Relaxed structures: Ag2ZnGeSe4

In Ag2ZnGeSe4, a fraction x of the Ge atoms was replaced by Ti. Every composition used one cell of 16 atoms with 2 of these sites, and the atoms and the lattice relaxed.

Ag2ZnGeSe4 (C2), relaxed in HSE06 (VASP):
{"group": "C2", "cell": {"a": 8.509, "b": 11.094, "c": 6.017, "beta": 134.99}, "sites": [["Ag", "2a", 0, 0, 0], ["Ag", "2b", 0, 0.2498, 0.5], ["Ge", "2b", 0, 0.7501, 0.5], ["Se", "4c", 0.216, 0.627, 0.4757], ["Se", "4c", 0.2404, 0.8731, 0.9565], ["Zn", "2a", 0, 0.5, 0]]}

Ag2ZnGeSe4 (C2), relaxed in PBEsol (GPAW):
{"group": "C2", "cell": {"a": 8.356, "b": 11.087, "c": 5.91, "beta": 134.98}, "sites": [["Ag", "2a", 0, 0.9999, 0], ["Ag", "2b", 0, 0.7498, 0.5], ["Ge", "2b", 0, 0.2501, 0.5], ["Se", "4c", 0.2239, 0.3746, 0.9687], ["Se", "4c", 0.2446, 0.1254, 0.5207], ["Zn", "2a", 0, 0.5001, 0]]}

Ag2ZnGeSe4 (C2), relaxed in r2SCAN (VASP):
{"group": "C2", "cell": {"a": 8.491, "b": 11.015, "c": 6.004, "beta": 135.0}, "sites": [["Ag", "2a", 0, 0, 0], ["Ag", "2b", 0, 0.25, 0.5], ["Ge", "2b", 0, 0.7499, 0.5], ["Se", "4c", 0.2176, 0.6261, 0.96], ["Se", "4c", 0.2423, 0.8739, 0.5248], ["Zn", "2a", 0, 0.4999, 0]]}

Ag4Zn2TiGeSe8 (C2), relaxed in PBEsol (GPAW):
{"group": "C2", "cell": {"a": 8.34, "b": 11.12, "c": 8.346, "beta": 90.07}, "sites": [["Ag", "2a", 0, 0.5015, 0], ["Ag", "2b", 0, 0.9998, 0.5], ["Ag", "4c", 0.2432, 0.25, 0.2387], ["Ge", "2b", 0, 0.5018, 0.5], ["Se", "4c", 0.0085, 0.6269, 0.2657], ["Se", "4c", 0.015, 0.1209, 0.7656], ["Se", "4c", 0.2344, 0.3767, 0.5013], ["Se", "4c", 0.2366, 0.8755, 0.0219], ["Ti", "2a", 0, 0.997, 0], ["Zn", "4c", 0.2477, 0.25, 0.7387]]}

Ag2ZnTiSe4 (C2), relaxed in HSE06 (VASP):
{"group": "C2", "cell": {"a": 8.478, "b": 11.282, "c": 5.995, "beta": 134.99}, "sites": [["Ag", "2a", 0, 0, 0], ["Ag", "2b", 0, 0.75, 0.5], ["Se", "4c", 0.2158, 0.3725, 0.4714], ["Se", "4c", 0.2445, 0.1275, 0.9603], ["Ti", "2b", 0, 0.2499, 0.5], ["Zn", "2a", 0, 0.5, 0]]}

Ag2ZnTiSe4 (C2), relaxed in PBEsol (GPAW):
{"group": "C2", "cell": {"a": 8.302, "b": 11.248, "c": 5.871, "beta": 135.0}, "sites": [["Ag", "2a", 0, 0.0001, 0], ["Ag", "2b", 0, 0.75, 0.5], ["Se", "4c", 0.223, 0.3738, 0.4755], ["Se", "4c", 0.2475, 0.1262, 0.9705], ["Ti", "2b", 0, 0.25, 0.5], ["Zn", "2a", 0, 0.4999, 0]]}

Ag2ZnTiSe4 (C2), relaxed in r2SCAN (VASP):
{"group": "C2", "cell": {"a": 8.441, "b": 11.245, "c": 5.969, "beta": 134.98}, "sites": [["Ag", "2a", 0, 0.0003, 0], ["Ag", "2b", 0, 0.25, 0.5], ["Se", "4c", 0.218, 0.6265, 0.4712], ["Se", "4c", 0.2467, 0.8735, 0.965], ["Ti", "2b", 0, 0.7501, 0.5], ["Zn", "2a", 0, 0.4998, 0]]}
